Relaxed point defects in InS (Pnnm)

Each is one defect in a periodic cell, named by the atoms that it adds and removes. Nearby atoms may have rearranged, and its site needn't be the most stable one. Unless it was free, the lattice is the bulk crystal's, which may come from another functional.

One interstitial H atom (HIn24S24, charge +1), loosely relaxed in r2SCAN+rVV10:
49
Lattice="8.9269 0 -3.9584 0 -10.7173 0 0 0 -11.8751" pbc="T T T"
S 6.606 -9.113 -13.851
In 6.152 -4.023 -13.854
S 6.8 -1.603 -13.842
In 7.038 -6.643 -13.645
In 0.705 -9.564 -11.874
In 5.023 -9.457 -11.855
S 4.473 -6.978 -11.877
S 8.877 -6.954 -11.879
S 0.067 -3.787 -11.883
S 4.535 -3.747 -11.87
In 3.95 -1.305 -11.863
In 8.431 -1.283 -11.866
H 0.691 -6.302 -11.804
S 6.647 -9.08 -9.898
S 2.193 -9.029 -9.898
In 2.899 -6.589 -9.859
In 7.275 -6.625 -9.901
In 1.707 -4.052 -9.888
In 6.188 -4.052 -9.895
S 2.315 -1.608 -9.898
S 6.813 -1.609 -9.892
In 5.029 -9.461 -7.935
In 0.541 -9.408 -7.924
S 4.461 -6.982 -7.873
S 8.878 -6.954 -7.905
S 0.079 -3.741 -7.933
S 4.537 -3.734 -7.936
In 3.922 -1.293 -7.919
In 8.433 -1.285 -7.921
In 7.041 -6.629 -6.155
S 2.155 -9.077 -5.944
S 6.616 -9.101 -5.945
In 2.769 -6.635 -5.928
In 1.703 -4.061 -5.946
In 6.149 -4.015 -5.939
S 2.317 -1.613 -5.935
S 6.806 -1.596 -5.935
In 0.537 -9.411 -3.963
In 4.993 -9.425 -3.962
S 4.436 -6.958 -3.964
S 0.081 -3.741 -3.966
S 4.537 -3.727 -3.964
In 3.921 -1.277 -3.956
In 8.385 -1.33 -3.95
S 8.555 -7.177 -3.95
S 2.181 -9.049 -1.989
In 2.856 -6.607 -2.005
In 1.702 -4.058 -1.994
S 2.326 -1.616 -1.963

One interstitial H atom (HIn24S24, charge -1), relaxed in r2SCAN+rVV10:
49
Lattice="8.9269 0 -3.9584 0 -10.7173 0 0 0 -11.8751" pbc="T T T"
S 8.873 -7.004 -15.792
H 8.746 -9.512 -13.859
S 6.32 -9.044 -13.863
In 7.189 -6.686 -13.866
In 6.217 -4.064 -13.878
S 6.802 -1.612 -13.874
S 8.853 -7.004 -11.914
S 4.431 -6.889 -11.893
S 0.071 -3.766 -11.895
S 4.565 -3.754 -11.905
In 3.97 -1.318 -11.896
In 4.842 -9.39 -11.811
In 8.402 -1.289 -11.843
In 0.598 -9.451 -11.648
S 2.58 -9.074 -9.902
S 6.587 -9.118 -9.919
In 7.255 -6.693 -9.925
In 2.883 -6.578 -9.876
In 1.672 -4.069 -9.901
In 6.175 -4.112 -9.905
S 6.759 -1.656 -9.875
S 2.356 -1.64 -9.892
In 0.579 -9.459 -8.165
In 4.955 -9.41 -7.948
S 8.854 -7.006 -7.913
S 4.466 -6.926 -7.855
S 0.042 -3.762 -7.941
S 4.55 -3.781 -7.923
In 3.984 -1.32 -7.909
In 8.385 -1.305 -7.922
S 2.115 -9.103 -6.01
In 2.732 -6.664 -5.964
In 1.681 -4.092 -5.97
S 2.323 -1.66 -5.951
S 6.778 -1.668 -5.957
S 6.579 -9.135 -5.933
In 7.246 -6.712 -5.91
In 6.186 -4.126 -5.943
In 0.56 -9.451 -3.975
In 4.876 -9.43 -4.007
S 4.337 -6.966 -3.996
S 0.065 -3.763 -3.982
S 4.548 -3.77 -3.983
In 3.938 -1.334 -3.979
In 8.439 -1.291 -4.009
S 2.13 -9.098 -1.956
In 2.766 -6.667 -1.983
In 1.7 -4.096 -1.997
S 2.327 -1.656 -1.993
